Relaxed point defects in Ag6SrO4 (Pnna)

Each is one defect in a periodic cell, named by the atoms that it adds and removes. Nearby atoms may have rearranged, and its site needn't be the most stable one. Unless it was free, the lattice is the bulk crystal's, which may come from another functional.

Ag in place of one O atom (Ag49O31Sr8, charge +2, atomic moments summing to 0.9 μB), relaxed in r2SCAN:
88
Lattice="-6.4974 0 8.9368 6.4974 0 8.9368 0 12.459 0" pbc="T T T"
O -0.237 4.71 0.682
O 0.659 11.072 1.526
Ag -1.223 7.707 2.041
Ag 0.633 3.053 2.202
Ag -1.285 10.873 2.362
O 0.691 7.614 2.945
Sr 1.611 12.454 3.41
O -0.3 1.49 3.736
Ag 2.769 3.183 4.112
Ag 0.394 9.203 4.313
Ag 0.032 6.278 4.444
Ag -3.147 6.215 4.531
Ag 3.019 6.125 4.626
Ag -0.489 3.277 4.791
Ag -2.661 9.194 4.859
Ag 3.551 9.064 4.976
O -3.619 1.429 5.161
O 2.927 1.42 5.229
O 0.298 11.03 5.324
Sr -1.681 0.016 5.479
O -0.539 4.975 5.978
O -2.594 7.517 6.065
O 3.405 7.411 6.215
Ag 2.065 11.033 6.434
Ag 1.271 1.521 6.539
Ag -4.599 10.863 6.476
Ag -2.652 3.027 6.692
Ag 3.851 3.004 6.698
Ag -4.541 7.709 6.816
Ag 1.361 4.746 6.854
Ag -0.616 9.783 7.102
Ag 1.533 8.131 7.168
O -0.711 1.401 7.322
O 4.007 11.095 7.308
O -2.691 11.064 7.409
Sr -1.662 6.105 7.848
Sr 4.893 6.143 7.767
O 2.981 4.625 8.176
O -3.559 4.684 8.174
Ag 6.046 2.958 8.532
Ag 3.947 9.382 8.497
Ag -0.48 3.06 8.561
Ag -2.897 9.373 8.653
Ag -6.447 12.423 8.948
Ag -3.321 12.395 8.924
Ag 3.452 12.39 8.856
Ag -0.317 0.181 8.984
Ag 1.439 10.374 9.019
Ag -6.005 9.455 9.166
Ag -3.735 2.938 9.28
Ag 2.778 2.872 9.282
O 3.658 7.657 9.628
Ag -0.35 8.486 9.56
O -0.248 4.79 9.705
O -2.754 7.567 9.663
Sr -4.828 6.195 9.988
Sr 1.85 6.029 10.051
O 2.745 1.138 10.39
O -3.867 1.252 10.471
O 0.249 11.358 10.519
Ag 4.73 4.69 11.049
Ag 0.595 3.054 11.14
Ag -1.857 4.739 11.077
Ag 2.796 9.163 11.195
Ag -4.11 9.37 11.238
Ag 4.638 1.444 11.278
Ag -1.92 1.499 11.297
Ag -1.586 10.863 11.34
O 0.577 7.571 11.481
Ag -1.949 7.623 11.749
O -3.818 4.906 11.889
O 2.815 4.923 11.931
Sr 1.622 12.421 12.281
O 3.568 10.891 12.608
O -0.305 1.513 12.657
Ag 0.45 9.195 12.772
O -3.06 10.834 12.819
Ag 2.772 3.194 13.035
Ag 0.103 6.294 13.138
Ag -0.487 3.301 13.725
O 0.31 10.865 14.013
Sr -1.551 12.453 14.386
O -0.475 5.095 14.749
Ag -0.506 9.248 15.435
Ag 1.314 1.46 15.475
Ag 1.398 4.745 15.675
O -0.602 1.234 16.341
O 0.269 7.719 16.988

Ag in place of one O atom (Ag49O31Sr8, charge -2, atomic moments summing to 0.8 μB), relaxed in r2SCAN:
88
Lattice="-6.4974 0 8.9368 6.4974 0 8.9368 0 12.459 0" pbc="T T T"
O -0.381 4.78 0.677
O 0.53 11.168 1.511
Ag 0.608 3.16 2.17
Ag -1.232 7.771 2.384
Ag -1.41 10.951 2.355
Sr 1.6 12.454 3.371
O -0.303 1.519 3.632
Ag 1.971 6.828 3.737
Ag 2.71 3.3 4.067
Ag 0.403 9.092 4.082
Ag -0.45 3.262 4.778
Ag -0.511 6.549 4.753
Ag -2.702 9.213 4.833
O 0.305 11.027 5.134
O -3.555 1.469 5.171
O 2.95 1.515 5.213
Sr -1.618 0.01 5.51
O -0.733 4.78 6.149
O -2.582 7.501 6.056
Ag 1.573 5.006 6.184
O 4.111 7.818 6.297
Ag 1.335 1.506 6.54
Ag 1.821 7.793 6.45
Ag 1.87 10.948 6.505
Ag -2.52 3.137 6.637
Ag -4.597 10.921 6.572
Ag 3.731 3.227 6.699
Ag -4.601 7.797 6.74
Ag -0.578 9.332 6.718
O -0.599 1.33 7.381
O -2.63 11.109 7.365
O 3.758 11.168 7.419
Sr -1.519 6.218 7.991
Sr 4.833 6.271 8.017
O -3.481 4.705 8.146
O 2.832 4.772 8.195
O 0.424 7.722 8.21
Ag 5.961 3.014 8.528
Ag -0.458 3.024 8.613
Ag -2.718 9.424 8.597
Ag 3.738 9.451 8.628
Ag -0.032 0.027 8.922
Ag 3.179 0.006 8.943
Ag 6.477 0.005 8.913
Ag -3.209 12.399 8.915
Ag -3.687 2.929 9.219
Ag 2.678 3.033 9.3
Ag -6.081 9.433 9.297
Ag 0.511 9.468 9.308
Sr -4.822 6.144 9.638
O -2.857 7.641 9.611
O -0.343 4.764 9.79
O 3.695 7.689 9.787
Sr 1.636 6.264 9.923
O -3.803 1.246 10.433
O 2.614 1.315 10.477
O 0.538 11.193 10.463
Ag 4.6 4.77 11.092
Ag -3.985 9.209 11.144
Ag 0.549 3.179 11.229
Ag -2.008 4.7 11.178
Ag 2.648 9.244 11.207
Ag -1.911 1.52 11.341
Ag 4.569 1.539 11.255
Ag -1.414 10.953 11.26
O -4.181 4.784 11.518
Ag -1.704 7.559 11.575
O 0.649 7.661 11.721
O 2.606 4.953 11.871
Sr 1.588 0.006 12.337
O -2.961 11.046 12.645
O -0.32 1.523 12.716
O 3.519 10.991 12.697
Ag 2.731 3.242 13.044
Ag 0.461 9.299 12.98
Ag 0.28 6.385 13.388
Ag 3.187 6.22 13.452
Ag -2.808 9.216 13.707
Ag -0.524 3.294 13.825
Ag -2.457 5.771 13.908
O 0.3 11.016 14.16
Sr -1.671 12.448 14.481
O -0.483 5.088 14.941
Ag 1.38 1.518 15.508
Ag 1.514 4.696 15.585
Ag -0.641 9.302 15.566
O -0.574 1.296 16.307
O 0.359 7.685 17.13

Ag in place of one Sr atom (Ag49O32Sr7, charge -1), relaxed in r2SCAN:
88
Lattice="-6.4974 0 8.9368 6.4974 0 8.9368 0 12.459 0" pbc="T T T"
O -0.297 4.753 0.691
O 0.61 11.094 1.502
Ag -1.366 7.732 2.09
Ag 0.705 2.949 2.18
Ag -1.252 10.954 2.457
O 0.578 7.484 2.898
Ag 1.681 0.067 3.65
O -0.195 1.36 3.741
Ag 2.755 3.306 4.148
Ag 0.495 9.143 4.13
Ag -0.02 6.165 4.419
Ag -3.217 6.218 4.452
Ag -0.403 3.176 4.766
Ag -2.758 9.211 4.83
O -3.52 1.487 5.166
O 3.125 1.692 5.394
O 0.138 10.764 5.368
Sr -1.603 12.429 5.542
O 3.82 7.568 5.942
O -0.608 4.874 5.972
O -2.644 7.5 6.004
Ag 1.38 1.482 6.506
Ag 1.89 10.978 6.459
Ag -2.589 3.155 6.612
Ag -4.628 10.961 6.576
Ag 3.861 3.252 6.793
Ag 1.334 4.727 6.842
Ag -4.613 7.722 6.772
Ag 1.887 7.723 6.822
Ag -0.624 9.221 6.776
O 3.803 11.182 7.328
O -0.54 1.267 7.355
O -2.721 11.209 7.464
Sr -1.614 6.205 7.871
Sr 4.821 6.254 7.873
O -3.535 4.725 8.107
O 0.32 7.682 8.248
O 2.898 4.779 8.272
Ag -0.474 2.963 8.543
Ag 3.697 9.494 8.527
Ag 6.044 2.983 8.575
Ag -2.802 9.47 8.58
Ag 0.046 -0.001 8.919
Ag 3.257 12.453 8.912
Ag -3.338 12.447 9.039
Ag -6.442 12.455 8.958
Ag -3.703 2.971 9.212
Ag -6.1 9.448 9.198
Ag 0.495 9.462 9.342
Ag 2.754 2.994 9.362
O -2.945 7.67 9.554
O -0.312 4.713 9.669
O 3.52 7.755 9.667
Sr 1.596 6.242 10.031
Sr -4.882 6.252 9.954
O 2.736 1.262 10.499
O -3.949 1.356 10.505
O 0.593 11.186 10.493
Ag -1.936 4.717 11.013
Ag 4.66 4.686 11.048
Ag -1.484 7.819 11.046
Ag -4.009 9.801 11.077
Ag 0.535 3.089 11.159
Ag 2.691 9.406 11.155
Ag 4.711 1.436 11.283
Ag -1.398 11.027 11.265
Ag -2.038 1.504 11.385
O -3.888 4.945 11.818
O 2.691 4.946 11.84
O 0.486 7.526 11.846
Sr 1.635 0.016 12.35
O -0.327 1.499 12.627
O 3.567 10.976 12.666
O -2.979 11.137 12.693
Ag 2.771 3.231 12.988
Ag 0.468 9.237 12.995
Ag -3.283 6.268 13.342
Ag -0.084 6.249 13.397
Ag -2.834 9.265 13.65
Ag -0.512 3.253 13.76
O 0.305 10.983 14.108
Sr -1.617 0.036 14.464
O -0.637 4.957 14.951
Ag 1.399 1.524 15.495
Ag -0.682 9.321 15.54
Ag 1.326 4.728 15.729
O -0.521 1.28 16.347
O 0.26 7.696 17.04

Sr in place of one O atom (Ag48O31Sr9, charge +2), loosely relaxed in r2SCAN:
88
Lattice="-6.4974 0 8.9368 6.4974 0 8.9368 0 12.459 0" pbc="T T T"
Ag 0.398 9.397 0.56
O 0.59 11.171 1.67
Ag 0.542 3.112 2.08
Ag -1.508 7.844 2.184
Ag -1.529 11.096 2.2
Sr 1.613 0.097 3.486
Sr 2.249 7.026 3.636
O -0.33 1.553 3.665
Ag 0.004 9.28 3.862
Ag 2.618 3.256 3.96
Ag -0.66 6.703 4.45
Ag -0.462 3.339 4.704
Ag -2.832 9.164 4.778
O 0.343 10.993 5.123
O -3.5 1.446 5.188
O 2.93 1.614 5.206
Sr -1.621 12.367 5.529
O 3.559 7.3 5.659
O -0.445 5.058 5.831
O -2.698 7.455 6.037
Ag 1.884 10.951 6.514
Ag 1.291 1.534 6.556
Ag -0.628 9.315 6.637
Ag -4.463 10.904 6.619
Ag -2.449 2.924 6.683
Ag 3.747 3.104 6.698
Ag 1.385 4.768 6.773
Ag 1.853 7.734 6.847
Ag -4.614 7.813 6.818
O -0.648 1.299 7.391
O 3.783 11.233 7.408
O -2.511 10.835 7.453
Sr -1.498 6.097 7.757
Sr 4.801 6.331 7.832
O 2.948 4.739 8.149
O -3.384 4.591 8.171
O 0.252 7.729 8.211
Ag 5.973 3.018 8.471
Ag 3.702 9.511 8.526
Ag -0.428 2.974 8.629
Ag -2.844 9.217 8.793
Ag -0.009 0.012 8.94
Ag 3.19 0.031 8.969
Ag -3.094 12.198 8.989
Ag -6.393 12.431 8.998
Ag -3.674 2.798 9.228
Ag 2.694 3.015 9.297
Ag 0.401 9.505 9.266
O 6.056 4.786 9.542
Sr -4.909 6.005 9.46
O 3.542 7.727 9.534
O -0.326 4.76 9.72
Sr 1.614 6.273 9.98
O -3.319 7.765 10.343
O -3.739 1.125 10.437
O 2.594 1.337 10.495
O 0.608 11.172 10.483
Ag -2.054 4.718 10.924
Ag 4.541 4.773 11.007
Ag -1.353 7.808 11.113
Ag 2.538 9.464 11.102
Ag -3.951 9.867 11.236
Ag -1.863 1.502 11.342
Ag 4.536 1.558 11.299
Ag 0.546 3.206 11.253
Ag -1.305 11.011 11.381
O -4.074 4.883 11.614
O 0.644 7.707 11.793
O 2.577 4.914 11.851
Sr 1.605 0.051 12.372
O -0.301 1.575 12.75
O 3.489 10.976 12.675
O -2.859 11.087 12.816
Ag 2.786 3.224 13.057
Ag 0.484 9.332 13.117
Ag 3.092 6.189 13.429
Ag 0.243 6.435 13.423
Ag -2.277 5.236 13.775
Ag -0.324 3.28 13.935
Ag -2.593 9.272 13.867
O 0.343 11.052 14.295
Sr -1.619 0.095 14.529
O -0.329 5.128 14.991
Ag 1.456 1.448 15.545
Ag 1.717 4.56 15.474
Ag -0.489 9.543 15.8
O -0.464 1.244 16.386
O 0.271 7.766 17.108

Sr in place of one O atom (Ag48O31Sr9, charge +4), loosely relaxed in r2SCAN:
88
Lattice="-6.4974 0 8.9368 6.4974 0 8.9368 0 12.459 0" pbc="T T T"
Ag 0.396 9.322 0.667
O 0.58 11.042 1.796
Ag 0.557 3.108 2.089
Sr 1.628 0.098 3.499
Ag -0.044 9.482 3.615
O -0.328 1.567 3.725
Sr 2.134 6.946 3.658
Ag 2.623 3.251 3.96
Ag -0.748 7.04 4.623
Ag -0.457 3.406 4.691
Ag -2.821 9.175 4.787
O -3.524 1.448 5.185
O 2.939 1.626 5.228
O 0.336 10.981 5.161
Sr -1.625 12.378 5.543
O 3.53 7.256 5.628
O -0.374 5.205 5.694
O -2.792 7.445 5.98
Ag 1.263 1.557 6.516
Ag -0.403 9.309 6.493
Ag 1.92 11.028 6.508
Ag -4.443 10.866 6.573
Ag -2.447 2.9 6.66
Ag 3.716 3.122 6.713
Ag 1.373 4.793 6.744
Ag -4.71 7.851 6.786
Ag 1.864 7.696 6.85
O -0.628 1.292 7.405
O -2.545 10.808 7.448
O 3.791 11.252 7.441
Sr -1.524 6.076 7.703
Sr 4.783 6.314 7.808
O -3.365 4.54 8.13
O 2.909 4.731 8.147
O 0.174 7.785 8.116
Ag 5.955 2.97 8.5
Ag 3.625 9.52 8.535
Ag -0.424 2.984 8.608
Ag -2.894 9.178 8.77
Ag -0.027 0.006 8.964
Ag 3.185 0.067 8.961
Ag -3.102 12.167 8.98
Ag -6.355 12.355 9.118
Ag -3.677 2.758 9.209
Ag 0.307 9.523 9.239
Ag 2.678 3.028 9.325
Sr -4.907 5.945 9.402
O 6.024 4.777 9.524
O 3.461 7.709 9.467
O -0.363 4.76 9.703
Sr 1.546 6.282 9.968
O -3.397 7.733 10.344
O -3.75 1.086 10.424
O 2.644 1.337 10.509
O 0.603 11.157 10.496
Ag -2.106 4.691 10.896
Ag 4.5 4.768 10.925
Ag 4.74 11.092 10.862
Ag -1.422 7.78 11.114
Ag 4.789 7.857 11.132
Ag 2.401 9.479 11.125
Ag -1.879 1.48 11.35
Ag 4.562 1.546 11.35
Ag 0.464 3.237 11.269
Ag -3.822 9.806 11.292
Ag -1.285 11.028 11.439
O -4.143 4.833 11.567
O 2.579 4.896 11.798
O 0.579 7.718 11.798
Sr 1.61 0.05 12.384
O -0.298 1.581 12.748
O 3.53 10.952 12.706
O -2.851 11.084 12.869
Ag 2.782 3.215 13.031
Ag 0.429 9.305 13.173
Ag 3.086 6.193 13.337
Ag 0.239 6.425 13.421
Ag -2.256 5.229 13.743
Ag -2.63 9.241 13.892
Ag -0.323 3.264 13.967
O 0.337 11.036 14.332
Sr -1.599 0.12 14.561
O -0.306 5.123 14.996
Ag 1.738 4.567 15.442
Ag 1.458 1.412 15.567
Ag -0.524 9.598 15.888
O -0.407 1.157 16.49
O 0.23 7.782 17.172

Sr in place of one O atom (Ag48O31Sr9, charge -2), relaxed in r2SCAN:
88
Lattice="-6.4974 0 8.9368 6.4974 0 8.9368 0 12.459 0" pbc="T T T"
O -0.273 4.814 0.623
O 0.727 11.041 1.475
Ag -1.208 7.612 2.039
Ag 0.734 3.136 2.189
Ag -1.272 10.875 2.274
O 0.661 7.429 2.993
Sr 1.635 12.414 3.353
O -0.287 1.486 3.581
Ag 2.83 3.039 4.081
Ag 0.434 9.176 4.141
Ag -0.146 6.117 4.428
Ag -0.504 3.204 4.711
Ag 2.65 5.769 4.802
Ag -2.658 9.323 4.764
O 0.217 11.082 4.899
Ag 3.438 8.959 5.121
O -3.65 1.357 5.182
Sr -1.624 0.082 5.346
O 2.893 1.346 5.311
O -2.695 7.558 5.819
O -0.711 4.808 6.005
O 3.225 7.196 6.259
Ag 1.98 11.035 6.38
Ag -4.616 11.021 6.454
Ag 1.223 1.49 6.593
Ag -4.662 7.7 6.618
Ag 3.851 2.999 6.687
Ag -2.487 3.005 6.781
Ag 1.161 4.577 6.984
Ag -0.582 10.066 7.036
Ag 1.446 8.274 7.154
O -0.755 1.46 7.333
O -2.669 11.251 7.277
O 4.297 11.004 7.396
Sr -1.768 6.293 7.648
Sr 4.881 6.123 7.685
O 2.947 4.537 8.131
O -3.525 4.717 8.195
Ag -3.053 9.485 8.382
O 0.276 6.981 8.543
Ag 6.039 3.017 8.57
Ag 3.976 9.305 8.561
Ag -3.332 0.031 8.873
Ag -0.526 3.052 8.944
Ag 1.465 10.497 8.915
Ag 3.574 12.289 8.872
Ag -6.396 12.401 8.928
Ag -0.427 0.103 8.991
Ag 2.657 2.771 9.219
Ag -5.942 9.368 9.203
Ag -3.652 2.965 9.298
O -2.85 7.761 9.522
O 3.762 7.505 9.576
Sr 1.911 6.03 9.908
Sr -4.766 6.199 9.97
Sr -0.54 8.549 10.077
O 2.701 1.037 10.34
O -3.837 1.275 10.49
O 0.109 11.132 10.55
Ag 4.737 4.595 11.041
Ag 4.632 1.45 11.137
Ag -1.667 4.597 11.115
Ag 2.806 9.195 11.121
Ag -1.711 1.66 11.169
Ag -3.817 9.194 11.234
Ag 0.725 3.31 11.28
O 1.102 7.629 11.636
Ag -1.689 11.118 11.567
O -3.943 4.699 11.79
O 2.751 4.745 11.855
Ag -2.117 7.131 12.206
Sr 1.526 12.399 12.234
O 3.578 11.034 12.542
O -0.331 1.382 12.862
Ag 0.682 9.129 13.042
O -3.11 10.852 13.04
Ag 2.855 3.12 13.109
Ag 0.309 6.216 13.104
Ag 3.287 6.18 13.286
Ag -0.479 3.21 13.79
O 0.298 10.923 14.03
Sr -1.578 12.44 14.495
O -0.401 5.031 14.749
Ag -0.58 9.341 15.526
Ag 1.345 1.515 15.562
Ag 1.454 4.693 15.69
O -0.61 1.287 16.404
O 0.299 7.647 16.984

Sr in place of one O atom (Ag48O31Sr9, charge +3, atomic moments summing to 0.9 μB), loosely relaxed in r2SCAN:
88
Lattice="-6.4974 0 8.9368 6.4974 0 8.9368 0 12.459 0" pbc="T T T"
Ag 0.396 9.341 0.645
O 0.585 11.068 1.794
Ag 0.554 3.106 2.084
Sr 1.62 0.103 3.507
Ag -0.046 9.455 3.644
O -0.331 1.569 3.718
Sr 2.138 6.965 3.666
Ag 2.616 3.255 3.962
Ag -0.754 6.986 4.553
Ag -0.46 3.403 4.69
Ag -2.819 9.161 4.776
O -3.519 1.445 5.185
O 2.938 1.628 5.227
O 0.339 10.994 5.153
Sr -1.628 12.368 5.542
O 3.538 7.268 5.634
O -0.366 5.197 5.703
O -2.782 7.429 5.99
Ag 1.276 1.55 6.545
Ag -0.45 9.299 6.501
Ag 1.908 11.004 6.517
Ag -4.453 10.869 6.595
Ag -2.447 2.902 6.658
Ag 3.727 3.121 6.711
Ag 1.389 4.799 6.738
Ag -4.692 7.834 6.79
Ag 1.87 7.715 6.861
O -0.642 1.293 7.401
O 3.79 11.249 7.437
O -2.537 10.802 7.457
Sr -1.512 6.075 7.697
Sr 4.787 6.312 7.814
O -3.371 4.556 8.137
O 0.183 7.77 8.137
O 2.915 4.73 8.152
Ag 5.965 2.976 8.49
Ag 3.637 9.521 8.54
Ag -0.438 2.981 8.61
Ag -2.887 9.177 8.78
Ag -0.018 0.012 8.96
Ag 3.178 0.061 8.965
Ag -3.108 12.173 8.981
Ag -6.357 12.358 9.101
Ag -3.679 2.766 9.207
Ag 0.315 9.518 9.244
Ag 2.668 3.011 9.311
Sr -4.908 5.963 9.416
O 6.034 4.777 9.521
O 3.464 7.705 9.465
O -0.363 4.762 9.701
Sr 1.554 6.276 9.968
O -3.756 1.096 10.429
O -3.395 7.741 10.359
O 2.623 1.333 10.517
O 0.6 11.157 10.497
Ag -2.101 4.705 10.897
Ag 4.509 4.767 10.942
Ag 4.762 11.095 10.895
Ag -1.419 7.788 11.121
Ag 4.826 7.875 11.103
Ag 2.413 9.485 11.125
Ag -1.883 1.488 11.345
Ag 4.557 1.547 11.335
Ag 0.481 3.221 11.257
Ag -3.855 9.831 11.281
Ag -1.295 11.025 11.426
O -4.134 4.85 11.579
O 2.57 4.892 11.801
O 0.586 7.717 11.795
Sr 1.606 0.049 12.389
O -0.307 1.574 12.748
O 3.517 10.963 12.709
O -2.852 11.092 12.864
Ag 2.775 3.213 13.033
Ag 0.434 9.309 13.165
Ag 3.072 6.171 13.36
Ag 0.233 6.425 13.418
Ag -2.267 5.233 13.744
Ag -2.617 9.247 13.878
Ag -0.328 3.265 13.953
O 0.335 11.04 14.325
Sr -1.605 0.115 14.562
O -0.318 5.12 14.991
Ag 1.726 4.552 15.45
Ag 1.464 1.416 15.573
Ag -0.524 9.59 15.875
O -0.415 1.164 16.476
O 0.235 7.778 17.152

Sr in place of one O atom (Ag48O31Sr9, charge -1, atomic moments summing to 0.8 μB), loosely relaxed in r2SCAN:
88
Lattice="-6.4974 0 8.9368 6.4974 0 8.9368 0 12.459 0" pbc="T T T"
O -0.274 4.786 0.64
O 0.722 11.04 1.495
Ag -1.216 7.629 2.058
Ag 0.72 3.112 2.177
Ag -1.269 10.871 2.282
O 0.663 7.458 2.993
Sr 1.64 12.419 3.36
O -0.281 1.485 3.587
Ag 2.808 3.072 4.081
Ag 0.437 9.187 4.178
Ag -0.12 6.141 4.436
Ag -0.495 3.211 4.711
Ag 2.716 5.83 4.776
Ag -2.659 9.302 4.765
O 0.266 11.088 4.988
Ag 3.494 8.912 5.06
O -3.642 1.355 5.169
O 2.899 1.364 5.285
Sr -1.623 0.071 5.358
O -2.699 7.562 5.863
O -0.697 4.825 5.993
O 3.268 7.212 6.25
Ag 2.059 11.019 6.341
Ag -4.604 10.996 6.447
Ag 1.23 1.501 6.58
Ag 3.835 3.01 6.685
Ag -4.657 7.703 6.654
Ag -2.483 3.016 6.773
Ag 1.176 4.593 6.968
Ag -0.576 10.035 7.033
Ag 1.461 8.255 7.141
O -0.751 1.467 7.33
O 4.212 11.021 7.348
O -2.66 11.203 7.279
Sr 4.878 6.125 7.724
Sr -1.756 6.268 7.667
O 2.946 4.55 8.137
O -3.548 4.721 8.198
Ag -3.072 9.446 8.423
O 0.286 6.982 8.54
Ag 6.038 3.005 8.557
Ag 3.97 9.325 8.556
Ag -3.341 0.009 8.846
Ag -0.53 3.03 8.944
Ag 1.481 10.53 8.884
Ag 3.578 12.328 8.852
Ag -6.389 12.399 8.939
Ag -0.438 0.102 8.977
Ag 2.664 2.787 9.225
Ag -5.958 9.376 9.215
Ag -3.685 2.953 9.271
O 3.731 7.541 9.614
O -2.813 7.743 9.665
Sr 1.892 6.024 9.931
Sr -4.799 6.196 9.967
Sr -0.498 8.606 10.024
O 2.71 1.054 10.341
O -3.847 1.262 10.461
O 0.118 11.153 10.535
Ag 4.727 4.602 11.05
Ag -1.716 4.463 11.072
Ag 2.785 9.189 11.121
Ag 4.63 1.449 11.156
Ag -1.776 1.561 11.206
Ag -3.844 9.232 11.235
Ag 0.722 3.296 11.284
Ag -1.641 11.079 11.597
O 0.985 7.597 11.658
O -3.894 4.759 11.804
O 2.758 4.767 11.881
Ag -2.13 7.089 12.029
Sr 1.545 12.408 12.229
O 3.576 11.006 12.53
O -0.32 1.419 12.815
Ag 0.661 9.142 13.026
O -3.112 10.805 13.003
Ag 2.854 3.128 13.113
Ag 0.267 6.245 13.151
Ag 3.287 6.185 13.326
Ag -0.487 3.227 13.792
O 0.296 10.925 14.032
Sr -1.558 0.011 14.483
O -0.432 5.052 14.748
Ag -0.571 9.352 15.532
Ag 1.363 1.509 15.554
Ag 1.441 4.697 15.676
O -0.586 1.27 16.398
O 0.289 7.659 16.997

Sr in place of one Ag atom (Ag47O32Sr9, charge +1), relaxed in r2SCAN:
88
Lattice="-6.4974 0 8.9368 6.4974 0 8.9368 0 12.459 0" pbc="T T T"
O -0.356 4.814 0.762
O 0.642 10.919 1.773
Ag 0.526 3.182 2.184
Ag -1.39 7.699 2.167
Ag -1.315 10.796 2.522
O 0.57 7.474 2.974
Sr 1.674 12.387 3.548
O -0.283 1.451 3.57
Ag 2.729 3.199 4.056
Ag 0.565 9.148 4.22
Ag 3.217 6.202 4.44
Ag -0.048 6.155 4.48
Ag -0.482 3.172 4.774
Ag -2.736 9.184 4.81
O -3.507 1.49 5.148
O 2.906 1.48 5.206
O 0.401 10.962 5.29
Sr -1.585 12.442 5.486
O -0.654 4.837 6.012
O -2.619 7.502 6.011
O 3.786 7.505 5.978
Ag -4.466 10.937 6.529
Ag 1.329 1.528 6.608
Ag -2.623 3.146 6.669
Ag 3.815 3.145 6.662
Ag -0.609 9.365 6.731
Ag 1.989 10.962 6.703
Ag 1.302 4.699 6.824
Ag -4.568 7.727 6.817
Ag 1.865 7.739 6.827
O -2.511 11.049 7.324
O -0.64 1.277 7.393
O 3.984 11.274 7.518
Sr 4.838 6.279 7.845
Sr -1.629 6.208 7.886
O 2.932 4.755 8.149
O -3.556 4.695 8.218
O 0.289 7.709 8.215
Ag 6.001 3.173 8.458
Ag -0.536 2.968 8.588
Ag -2.744 9.414 8.601
Ag 3.792 9.524 8.628
Ag 0.016 0.008 8.928
Ag -2.982 12.353 8.91
Ag 3.202 0.065 8.985
Sr -6.218 0.184 9.146
Ag -3.828 2.896 9.234
Ag 2.73 3.021 9.27
Ag 0.508 9.476 9.289
Ag -6.035 9.339 9.403
O -0.31 4.732 9.661
O -2.953 7.698 9.738
O 3.545 7.742 9.675
Sr -4.879 6.224 10.004
Sr 1.599 6.255 9.987
O -4.11 1.083 10.264
O 2.576 1.355 10.505
O 0.623 11.183 10.46
Ag -1.918 4.683 11.005
Ag 4.524 4.759 11.039
Ag -2.021 1.509 11.129
Ag 0.58 3.082 11.147
Ag -1.337 7.752 11.075
Ag 2.614 9.322 11.189
Ag -3.839 9.359 11.208
Ag 4.496 1.527 11.341
Ag -1.311 10.956 11.3
O -3.854 4.894 11.829
O 2.583 4.963 11.863
O 0.621 7.593 11.875
Sr 1.581 0.014 12.353
O -0.426 1.497 12.584
O -2.845 10.998 12.718
O 3.508 10.972 12.693
Ag 2.726 3.274 13.038
Ag 0.498 9.264 13.105
Ag 3.231 6.229 13.409
Ag 0.022 6.28 13.409
Ag -0.584 3.295 13.671
Ag -2.712 9.228 13.793
O 0.342 11.019 14.252
Sr -1.609 0.065 14.463
O -0.589 4.963 14.923
Ag 1.327 1.657 15.318
Ag 1.388 4.768 15.71
Ag -0.542 9.401 15.705
O -0.541 1.471 16.234
O 0.302 7.71 17.082
